Relaxed point defects in MoO3 (Pnma)

Each is one defect in a periodic cell, named by the atoms that it adds and removes. Nearby atoms may have rearranged, and its site needn't be the most stable one. Unless it was free, the lattice is the bulk crystal's, which may come from another functional.

One interstitial P atom (Mo32O96P, charge +1), loosely relaxed in HSE06:
129
Lattice="0 7.3546 -7.8132 0 -7.3546 -7.8132 -13.7656 0 0" pbc="T T T"
O -5.903 -0.906 -13.749
O -1.23 -0.917 -13.731
O -3.79 0.863 -13.701
O -9.982 -0.938 -13.555
O -12.555 0.926 -13.603
O -7.752 0.951 -13.632
Mo -5.416 0.83 -13.502
Mo -8.347 -0.934 -13.441
Mo -1.414 -0.921 -12.03
Mo -1.415 2.758 -12.032
O -5.661 -2.812 -11.809
O -3.053 -0.931 -11.832
O -5.628 0.962 -11.764
O -3.055 2.759 -11.844
O -0.904 -2.757 -11.724
O -12.875 -0.919 -11.713
O -8.096 -0.9 -11.702
O -0.911 0.918 -11.719
O -12.89 2.757 -11.706
O -8.176 2.761 -11.656
O -10.726 -2.779 -11.59
O -10.727 0.942 -11.591
Mo -12.361 -2.758 -11.401
Mo -12.362 0.92 -11.401
Mo -5.453 -2.678 -10.087
Mo -8.369 -4.597 -9.996
O -3.826 -2.735 -9.899
O -1.229 -4.592 -9.826
O -7.761 -2.766 -9.822
O -5.907 -0.94 -9.792
O -1.227 -0.925 -9.825
O -3.778 0.955 -9.831
O -5.913 2.758 -9.777
O -1.226 2.762 -9.827
O -3.777 4.56 -9.831
O -9.969 -4.598 -9.665
O -12.557 -2.753 -9.698
O -9.967 -0.908 -9.664
O -12.562 0.914 -9.7
O -7.77 0.9 -9.725
Mo -5.406 0.958 -9.74
O -12.562 4.602 -9.7
O -7.77 4.616 -9.719
Mo -5.405 4.557 -9.737
O -6.019 -4.597 -9.608
O -10.021 2.758 -9.638
Mo -8.392 2.758 -9.613
Mo -8.334 -0.913 -9.53
Mo -1.416 -4.596 -8.125
Mo -1.419 -0.923 -8.124
Mo -1.408 2.759 -8.125
Mo -1.418 6.439 -8.124
O -5.635 -6.046 -7.853
O -3.054 -4.599 -7.931
O -5.635 -3.148 -7.853
O -3.058 -0.924 -7.933
O -5.614 0.911 -7.883
O -3.046 2.757 -7.926
O -5.612 4.604 -7.882
O -3.057 6.443 -7.933
O -0.909 -6.433 -7.817
O -12.878 -4.596 -7.806
O -7.759 -4.597 -7.838
P -6.217 -4.597 -7.845
O -0.911 -2.759 -7.81
O -8.108 -0.98 -7.789
O -12.889 -0.923 -7.798
O -0.908 0.918 -7.819
O -12.88 2.758 -7.804
O -8.143 2.757 -7.798
O -0.909 4.599 -7.812
O -12.889 6.438 -7.798
O -8.107 6.499 -7.787
O -10.727 -6.441 -7.686
O -10.726 -2.75 -7.684
O -10.736 0.894 -7.694
O -10.735 4.621 -7.692
Mo -12.359 -6.435 -7.494
Mo -12.359 -2.758 -7.493
Mo -12.368 0.914 -7.494
Mo -12.368 4.602 -7.493
O -5.997 -4.597 -6.101
Mo -5.428 0.958 -6.066
Mo -5.428 4.558 -6.063
O -3.799 0.955 -5.959
O -5.95 2.757 -5.983
O -3.799 4.563 -5.957
O -1.225 -4.601 -5.919
O -3.791 -2.702 -5.889
O -5.903 -0.933 -5.937
O -1.231 -0.913 -5.918
O -7.781 0.881 -5.875
O -10.033 2.758 -5.87
Mo -8.407 2.757 -5.936
O -1.226 2.754 -5.918
O -7.782 4.634 -5.878
O -9.957 -4.595 -5.834
O -12.556 -2.764 -5.79
O -7.752 -2.789 -5.823
O -12.558 0.922 -5.79
O -12.558 4.594 -5.79
Mo -5.416 -2.669 -5.688
O -9.981 -0.903 -5.741
Mo -8.34 -4.596 -5.581
Mo -8.346 -0.905 -5.627
Mo -1.414 -0.917 -4.216
Mo -1.412 2.758 -4.217
O -5.629 -2.799 -3.951
O -3.053 -0.911 -4.018
O -5.659 0.972 -3.996
O -3.051 2.76 -4.019
O -0.909 -2.756 -3.912
O -12.875 -0.919 -3.9
O -8.096 -0.941 -3.888
O -0.905 0.919 -3.904
O -12.886 2.757 -3.891
O -8.212 2.758 -3.938
O -10.728 -2.783 -3.779
O -10.726 0.938 -3.775
Mo -12.362 -2.759 -3.589
Mo -12.36 0.919 -3.587
Mo -5.453 0.839 -2.275
O -3.825 0.897 -2.085
O -5.907 -0.899 -1.976
O -1.227 -0.922 -2.012
O -7.76 0.927 -2.011
O -12.558 0.915 -1.885
O -9.966 -0.929 -1.85
Mo -8.334 -0.925 -1.715

One interstitial P atom (Mo32O96P, atomic moments summing to 0.9 μB), loosely relaxed in HSE06:
129
Lattice="0 7.3546 -7.8132 0 -7.3546 -7.8132 -13.7656 0 0" pbc="T T T"
O -5.927 -0.936 -13.703
O -1.224 -0.918 -13.735
O -3.781 0.854 -13.701
O -9.977 -0.925 -13.564
O -12.551 0.927 -13.605
O -7.751 0.95 -13.627
Mo -5.408 0.832 -13.507
Mo -8.339 -0.933 -13.433
Mo -1.411 -0.921 -12.031
Mo -1.414 2.758 -12.033
O -5.666 -2.828 -11.807
O -3.046 -0.935 -11.835
O -3.051 2.759 -11.85
O -0.896 -2.757 -11.725
O -12.867 -0.919 -11.716
O -8.113 -0.902 -11.692
O -5.629 0.948 -11.733
O -0.906 0.918 -11.722
O -12.881 2.757 -11.708
O -8.175 2.761 -11.659
O -10.722 -2.777 -11.592
O -10.723 0.94 -11.593
Mo -12.355 -2.758 -11.404
Mo -12.356 0.92 -11.404
Mo -5.45 -2.676 -10.079
Mo -8.361 -4.597 -9.993
O -3.816 -2.724 -9.903
O -1.22 -4.592 -9.827
O -7.767 -2.769 -9.816
O -5.917 -0.942 -9.802
O -1.219 -0.925 -9.828
Mo -5.403 0.96 -9.775
O -3.77 0.961 -9.836
O -5.969 2.758 -9.76
O -1.221 2.762 -9.831
Mo -5.403 4.555 -9.774
O -3.77 4.552 -9.836
O -9.964 -4.598 -9.657
O -12.553 -2.753 -9.7
O -9.972 -0.917 -9.656
O -12.558 0.914 -9.702
O -7.799 0.892 -9.718
O -10.014 2.757 -9.654
O -12.557 4.602 -9.702
O -7.799 4.624 -9.713
O -6.028 -4.597 -9.609
Mo -8.381 2.757 -9.614
Mo -8.335 -0.914 -9.524
Mo -1.415 -4.596 -8.125
Mo -1.418 -0.922 -8.125
Mo -1.408 2.759 -8.127
Mo -1.418 6.438 -8.125
O -5.632 -6.049 -7.863
O -3.051 -4.599 -7.936
O -5.632 -3.144 -7.862
O -3.053 -0.923 -7.938
O -5.635 0.899 -7.882
O -3.042 2.756 -7.93
O -5.634 4.617 -7.882
O -3.053 6.443 -7.938
O -0.905 -6.433 -7.818
O -12.872 -4.596 -7.809
O -7.755 -4.597 -7.834
P -6.21 -4.597 -7.844
O -0.907 -2.759 -7.811
O -8.108 -0.986 -7.783
O -12.881 -0.923 -7.801
O -0.903 0.919 -7.82
O -12.872 2.758 -7.807
O -8.167 2.758 -7.794
O -0.904 4.598 -7.815
O -12.881 6.438 -7.8
O -8.107 6.505 -7.782
O -10.724 -6.438 -7.688
O -10.724 -2.754 -7.686
O -10.732 0.896 -7.695
O -10.732 4.619 -7.693
Mo -12.355 -6.435 -7.496
Mo -12.355 -2.758 -7.496
Mo -12.363 0.915 -7.497
Mo -12.362 4.601 -7.496
O -5.994 -4.597 -6.104
Mo -5.441 0.952 -6.064
Mo -5.441 4.565 -6.064
O -3.807 0.959 -5.958
O -5.993 2.758 -5.988
O -3.807 4.56 -5.958
O -1.218 -4.601 -5.922
O -3.781 -2.694 -5.888
O -5.926 -0.902 -5.89
O -1.225 -0.912 -5.921
O -7.815 0.884 -5.869
O -10.041 2.759 -5.86
Mo -8.41 2.758 -5.938
O -1.222 2.754 -5.921
O -7.815 4.632 -5.872
O -9.944 -4.596 -5.845
O -12.552 -2.764 -5.791
O -7.75 -2.788 -5.818
O -9.976 -0.918 -5.751
O -12.555 0.922 -5.792
O -12.556 4.594 -5.792
Mo -5.408 -2.671 -5.694
Mo -8.324 -4.596 -5.583
Mo -8.338 -0.905 -5.619
Mo -1.411 -0.916 -4.218
Mo -1.41 2.758 -4.218
O -3.046 -0.908 -4.02
O -5.665 0.989 -3.993
O -3.044 2.76 -4.019
O -5.629 -2.786 -3.92
O -0.904 -2.756 -3.914
O -12.868 -0.919 -3.902
O -8.112 -0.939 -3.879
O -0.898 0.919 -3.906
O -12.878 2.757 -3.894
O -8.22 2.759 -3.932
O -10.724 -2.781 -3.782
O -10.721 0.937 -3.777
Mo -12.357 -2.759 -3.592
Mo -12.355 0.919 -3.59
Mo -5.449 0.837 -2.265
O -3.816 0.886 -2.09
O -5.916 -0.897 -1.987
O -1.219 -0.922 -2.014
O -7.766 0.93 -2.006
O -12.554 0.916 -1.887
O -9.971 -0.92 -1.842
Mo -8.334 -0.924 -1.709

One interstitial P atom (Mo32O96P, charge -2, atomic moments summing to 0.9 μB), loosely relaxed in HSE06:
129
Lattice="0 7.3546 -7.8132 0 -7.3546 -7.8132 -13.7656 0 0" pbc="T T T"
Mo -5.432 0.877 -13.882
O -1.2 -0.939 -13.761
O -3.789 0.908 -13.784
O -5.974 -0.945 -13.713
O -9.952 -0.866 -13.594
O -12.529 0.875 -13.641
O -7.739 0.936 -13.601
Mo -8.313 -0.935 -13.397
Mo -1.403 -0.928 -12.046
Mo -1.423 2.758 -12.015
O -3.035 -0.919 -11.866
O -3.051 2.758 -11.856
O -5.631 0.933 -11.788
O -0.856 0.905 -11.781
O -5.635 -2.787 -11.722
O -0.877 -2.731 -11.704
O -12.833 -0.907 -11.687
O -8.149 -0.905 -11.656
O -12.883 2.759 -11.743
O -8.222 2.758 -11.658
O -10.691 -2.781 -11.569
O -10.735 0.966 -11.623
Mo -12.329 -2.759 -11.404
Mo -12.364 0.927 -11.382
Mo -8.104 -4.597 -10.002
Mo -5.423 -2.713 -9.954
Mo -5.449 0.94 -9.996
Mo -5.449 4.574 -9.995
O -3.809 0.961 -9.874
O -6.072 2.757 -9.85
O -3.808 4.551 -9.875
O -6.099 -4.596 -9.752
O -1.238 -4.594 -9.808
O -7.768 -2.759 -9.781
O -3.78 -2.736 -9.846
O -5.963 -0.902 -9.82
O -1.221 -0.845 -9.843
O -1.231 2.76 -9.809
O -12.525 -2.725 -9.698
O -7.821 0.896 -9.699
O -12.52 0.975 -9.683
O -9.996 2.757 -9.67
O -12.521 4.547 -9.684
O -7.821 4.619 -9.699
O -9.962 -0.93 -9.609
Mo -8.357 2.757 -9.579
O -9.834 -4.595 -9.521
Mo -8.316 -0.909 -9.485
Mo -1.418 -0.851 -8.135
Mo -1.426 2.758 -8.083
Mo -1.418 6.37 -8.134
Mo -1.482 -4.596 -8.022
O -5.638 -6.456 -7.856
O -0.832 -6.511 -7.863
O -12.987 -4.597 -7.855
O -3.115 -4.596 -7.902
O -5.635 -2.737 -7.854
O -0.834 -2.679 -7.859
O -3.048 -0.887 -7.944
O -5.64 0.953 -7.852
O -3.055 2.754 -7.905
O -5.641 4.562 -7.855
O -3.049 6.41 -7.945
O -10.686 -5.948 -7.769
P -9.937 -4.593 -7.775
O -8.375 -4.595 -7.771
O -10.684 -3.238 -7.771
O -8.098 -0.976 -7.754
O -12.833 -0.836 -7.843
O -0.89 0.948 -7.787
O -12.861 2.76 -7.772
O -8.178 2.758 -7.771
O -0.894 4.57 -7.785
O -12.837 6.358 -7.839
O -8.101 6.489 -7.754
O -10.678 0.943 -7.655
O -10.681 4.581 -7.656
Mo -12.576 -6.423 -7.506
Mo -12.577 -2.768 -7.505
Mo -12.313 0.932 -7.465
Mo -12.315 4.588 -7.465
Mo -5.432 -2.716 -6.067
Mo -5.454 0.941 -6.082
Mo -5.454 4.576 -6.084
O -9.836 -4.593 -6.009
O -1.232 -4.598 -5.969
O -3.789 -2.749 -5.965
O -3.814 4.567 -5.953
O -6.101 -4.598 -5.942
O -5.973 -0.894 -5.896
O -1.2 -0.894 -5.946
O -3.814 0.952 -5.95
Mo -8.372 2.758 -5.93
O -6.071 2.758 -5.884
O -7.736 -2.775 -5.787
O -12.533 -2.71 -5.828
O -9.95 -0.975 -5.783
O -12.523 0.919 -5.756
O -7.843 0.885 -5.834
O -10.005 2.76 -5.786
O -1.225 2.758 -5.825
O -12.524 4.598 -5.756
O -7.842 4.631 -5.833
Mo -8.101 -4.597 -5.551
Mo -8.312 -0.904 -5.583
Mo -1.404 -0.911 -4.232
O -3.036 -0.927 -4.05
Mo -1.441 2.758 -4.089
O -5.632 -2.775 -3.974
O -0.856 -2.743 -3.968
O -3.075 2.76 -3.968
O -12.834 -0.93 -3.878
O -0.878 0.892 -3.887
O -5.638 0.951 -3.908
O -8.2 2.756 -3.901
O -10.736 -2.806 -3.811
O -8.149 -0.933 -3.843
O -10.69 0.941 -3.759
O -12.838 2.757 -3.849
Mo -12.365 -2.765 -3.569
Mo -12.328 0.919 -3.59
Mo -5.423 0.874 -2.14
O -1.22 -0.993 -2.029
O -5.962 -0.938 -2.009
O -7.769 0.919 -1.967
O -3.781 0.901 -2.033
O -12.52 0.882 -1.884
O -9.962 -0.909 -1.797
Mo -8.316 -0.931 -1.672

One interstitial P atom (Mo32O96P, charge -3), loosely relaxed in HSE06:
129
Lattice="0 7.3546 -7.8132 0 -7.3546 -7.8132 -13.7656 0 0" pbc="T T T"
O -5.941 -0.942 -13.672
O -1.238 -0.924 -13.725
O -3.781 0.849 -13.688
O -9.974 -0.91 -13.585
O -12.531 0.927 -13.622
O -7.758 0.953 -13.631
Mo -5.405 0.834 -13.501
Mo -8.337 -0.931 -13.442
Mo -1.426 -0.921 -11.941
Mo -1.429 2.757 -11.948
O -5.674 -2.824 -11.813
O -0.853 -2.76 -11.774
O -3.068 -0.929 -11.818
O -0.859 0.918 -11.784
O -3.073 2.759 -11.834
O -12.829 -0.92 -11.723
O -8.123 -0.901 -11.695
O -5.641 0.959 -11.712
O -12.848 2.757 -11.714
O -8.174 2.761 -11.668
O -10.72 -2.779 -11.623
O -10.721 0.942 -11.623
Mo -12.36 -2.759 -11.42
Mo -12.361 0.92 -11.421
Mo -5.438 -2.672 -10.059
Mo -8.35 -4.597 -10.001
O -3.808 -2.705 -9.897
O -1.236 -4.597 -9.814
O -7.773 -2.773 -9.817
O -5.934 -0.922 -9.823
O -1.235 -0.92 -9.819
Mo -5.408 0.959 -9.768
O -3.776 0.961 -9.827
O -1.238 2.757 -9.827
Mo -5.408 4.557 -9.768
O -3.776 4.553 -9.826
O -9.954 -4.599 -9.668
O -12.533 -2.754 -9.717
O -9.969 -0.931 -9.669
O -12.539 0.913 -9.719
O -7.834 0.891 -9.718
O -10.011 2.757 -9.679
O -6.018 2.758 -9.73
O -12.536 4.602 -9.719
O -7.834 4.626 -9.713
O -6.027 -4.596 -9.604
Mo -8.376 2.758 -9.624
Mo -8.332 -0.915 -9.533
Mo -1.433 -4.597 -8.034
Mo -1.432 -0.922 -8.035
Mo -1.423 2.757 -8.045
Mo -1.432 6.437 -8.035
O -0.862 -6.435 -7.87
O -5.637 -6.057 -7.862
O -3.079 -4.598 -7.919
O -5.636 -3.136 -7.861
O -0.863 -2.76 -7.871
O -3.075 -0.924 -7.916
O -5.668 0.883 -7.862
O -0.858 0.919 -7.873
O -3.064 2.757 -7.913
O -5.666 4.635 -7.862
O -0.859 4.595 -7.875
O -3.075 6.443 -7.918
O -12.842 -4.597 -7.817
O -7.751 -4.597 -7.835
P -6.203 -4.596 -7.846
O -8.106 -0.991 -7.788
O -12.846 -0.923 -7.806
O -12.837 2.757 -7.815
O -8.185 2.758 -7.801
O -12.846 6.437 -7.806
O -8.105 6.511 -7.787
O -10.725 -6.432 -7.721
O -10.725 -2.762 -7.717
O -10.729 0.899 -7.725
O -10.729 4.616 -7.721
Mo -12.363 -6.434 -7.513
Mo -12.363 -2.76 -7.513
Mo -12.367 0.915 -7.513
Mo -12.367 4.6 -7.513
O -5.997 -4.596 -6.111
Mo -5.438 0.952 -6.023
O -6.03 2.759 -5.986
Mo -5.437 4.566 -6.023
O -9.937 -4.596 -5.866
O -1.236 -4.598 -5.919
O -3.78 -2.687 -5.875
O -5.941 -0.896 -5.861
O -1.238 -0.915 -5.912
O -7.852 0.884 -5.87
O -3.804 0.961 -5.942
O -10.037 2.759 -5.861
Mo -8.406 2.758 -5.949
O -1.238 2.757 -5.91
O -7.852 4.633 -5.872
O -3.804 4.56 -5.943
O -12.534 -2.767 -5.809
O -7.757 -2.79 -5.822
O -9.973 -0.932 -5.772
O -12.534 0.923 -5.809
O -12.538 4.593 -5.81
Mo -5.404 -2.671 -5.688
Mo -8.319 -4.596 -5.593
Mo -8.336 -0.906 -5.629
Mo -1.426 -0.919 -4.128
Mo -1.423 2.758 -4.132
O -0.858 -2.758 -3.969
O -3.068 -0.91 -4.003
O -0.853 0.92 -3.962
O -5.674 0.986 -4.001
O -3.066 2.76 -3.995
O -5.641 -2.795 -3.899
O -12.829 -0.92 -3.909
O -8.122 -0.939 -3.882
O -12.844 2.757 -3.9
O -8.212 2.76 -3.939
O -10.721 -2.782 -3.814
O -10.719 0.938 -3.806
Mo -12.361 -2.76 -3.608
Mo -12.359 0.919 -3.607
Mo -5.438 0.834 -2.246
O -3.808 0.87 -2.085
O -5.933 -0.916 -2.01
O -1.235 -0.921 -2.006
O -7.772 0.934 -2.006
O -9.968 -0.907 -1.855
O -12.536 0.915 -1.905
Mo -8.331 -0.922 -1.719
